Relaxed crystal structures

Cd4BeS5 (I-4), relaxed in HSE06:
{"group": "I-4", "cell": {"a": 8.929, "c": 5.689}, "sites": [["Cd", "8g", 0.1044, 0.2904, 0.4998], ["Be", "2a", 0, 0, 0], ["S", "2c", 0, 0.5, 0.25], ["S", "8g", 0.0837, 0.8221, 0.7862]]}
